Relaxed structures from a DFT study of the reaction O-H* + (O)2TiCl2* → (O)3TiCl* + HCl (later ligand exchange; following O-H* + TiCl4 → O-TiCl3* + HCl and then O-H* + O-TiCl3* → (O)2TiCl2* + HCl; the grafted Ti is bonded to two O of the surface) on hydroxylated anatase TiO2(001), with 4.7 terminal OH per nm²

They can include metastable forms and reference structures, such as a clean host or a free molecule. Learned potentials proposed many of the starting structures, and made any amorphous part.

A slab (ClH9O78Ti37), relaxed in r2SCAN+rVV10 with the first 63 atoms held:
125
Lattice="11.3252 0 0 0 11.3252 0 0 0 27.5" pbc="T T F"
H 8.209 0.358 6
H 1.219 0.565 6.51
H 5.074 3.08 6.616
O 7.602 0.597 6.709
H 11.316 2.146 6.725
O 0.296 0.587 6.818
O 3.492 0.589 6.821
H 3.692 1.567 6.768
H 7.426 2.144 6.76
O 11.254 3.138 6.788
O 4.137 3.077 6.883
O 7.269 3.125 6.881
O 0.017 5.879 7.621
O 3.733 5.895 7.627
O 7.56 5.909 7.598
O 11.28 9.149 7.622
O 3.805 9.166 7.598
O 7.571 9.197 7.658
Ti 11.31 4.165 8.206
Ti 3.755 10.856 8.22
Ti 7.536 10.867 8.233
Ti 3.772 4.221 8.28
Ti 7.527 4.213 8.252
Ti 11.322 10.812 8.269
Ti -0.001 7.499 8.414
Ti 3.772 7.538 8.405
Ti 7.549 7.511 8.417
O 9.453 11.131 8.65
O 5.666 11.151 8.643
O 1.91 3.917 8.657
O 9.411 4.004 8.693
O 5.644 4.198 8.778
O 5.663 7.532 8.775
O 9.434 7.519 8.785
O 1.884 7.566 8.78
O 1.871 10.9 8.752
O 3.765 3.738 10.233
O 7.541 3.722 10.218
O 11.323 3.737 10.187
O 7.551 11.246 10.197
O 11.315 11.25 10.237
O 3.781 11.277 10.204
O 3.774 7.502 10.328
O 7.546 7.479 10.333
O 11.324 7.494 10.337
Ti 1.874 3.714 10.639
Ti 9.431 3.734 10.633
Ti 5.655 11.305 10.639
Ti 9.438 11.298 10.65
Ti 5.659 3.75 10.664
Ti 1.887 7.501 10.727
Ti 5.658 7.518 10.728
Ti 9.437 7.51 10.728
Ti 1.89 11.271 10.658
O 1.876 1.839 11.058
O 5.665 1.846 11.06
O 9.434 1.844 11.06
O 1.883 5.615 11.093
O 5.657 5.632 11.125
O 9.435 5.617 11.103
O 1.894 9.389 11.119
O 5.66 9.404 11.093
O 9.427 9.398 11.096
O 5.669 11.306 12.632
O 9.454 11.276 12.588
O 1.91 3.731 12.674
O 5.64 3.737 12.691
O 9.429 3.732 12.69
O 1.881 7.495 12.697
O 5.652 7.523 12.699
O 9.433 7.52 12.67
O 1.872 11.292 12.655
Ti 1.877 9.408 13.042
Ti 5.662 9.424 13.031
Ti 9.438 9.407 13.032
Ti 5.671 1.85 13.124
Ti 9.457 1.825 13.065
Ti 1.89 1.85 13.118
Ti 1.874 5.59 13.132
Ti 5.645 5.596 13.115
Ti 9.429 5.594 13.084
O 11.318 9.418 13.443
O 3.771 9.457 13.42
O 7.552 9.469 13.434
O 0.006 1.882 13.521
O 7.568 1.878 13.519
O 7.519 5.661 13.526
O 3.781 1.837 13.558
O 11.316 5.612 13.554
O 3.771 5.663 13.587
O 9.461 1.232 14.893
O 9.392 5.993 14.984
O 1.891 9.335 14.984
O 5.654 9.398 14.973
O 9.432 9.368 14.997
O 1.867 1.6 15.065
O 5.701 1.621 15.064
O 1.868 5.74 15.134
O 5.679 5.71 15.155
Ti 3.771 9.412 15.333
Ti 11.322 9.348 15.371
Ti 7.548 9.439 15.354
Ti 11.307 1.312 15.486
Ti 3.784 1.419 15.529
Ti 7.611 1.4 15.472
Ti 11.283 6.02 15.538
Ti 7.549 6.103 15.479
Ti 3.77 6.037 15.553
O 3.778 7.71 16.092
O 7.475 7.757 16.101
O 3.768 11.025 16.125
O 0.02 7.704 16.163
O 0.066 10.964 16.171
O 7.514 11.04 16.175
O 8.129 2.59 16.677
O 10.847 2.383 16.831
O 3.789 2.465 16.93
O 10.783 4.948 16.867
O 7.972 5.048 17.014
H 3.781 3.449 17.076
O 3.79 5.039 17.117
Ti 9.589 3.609 17.342
H 7.202 4.584 17.374
H 3.297 5.353 17.883
Cl 9.49 3.511 19.532
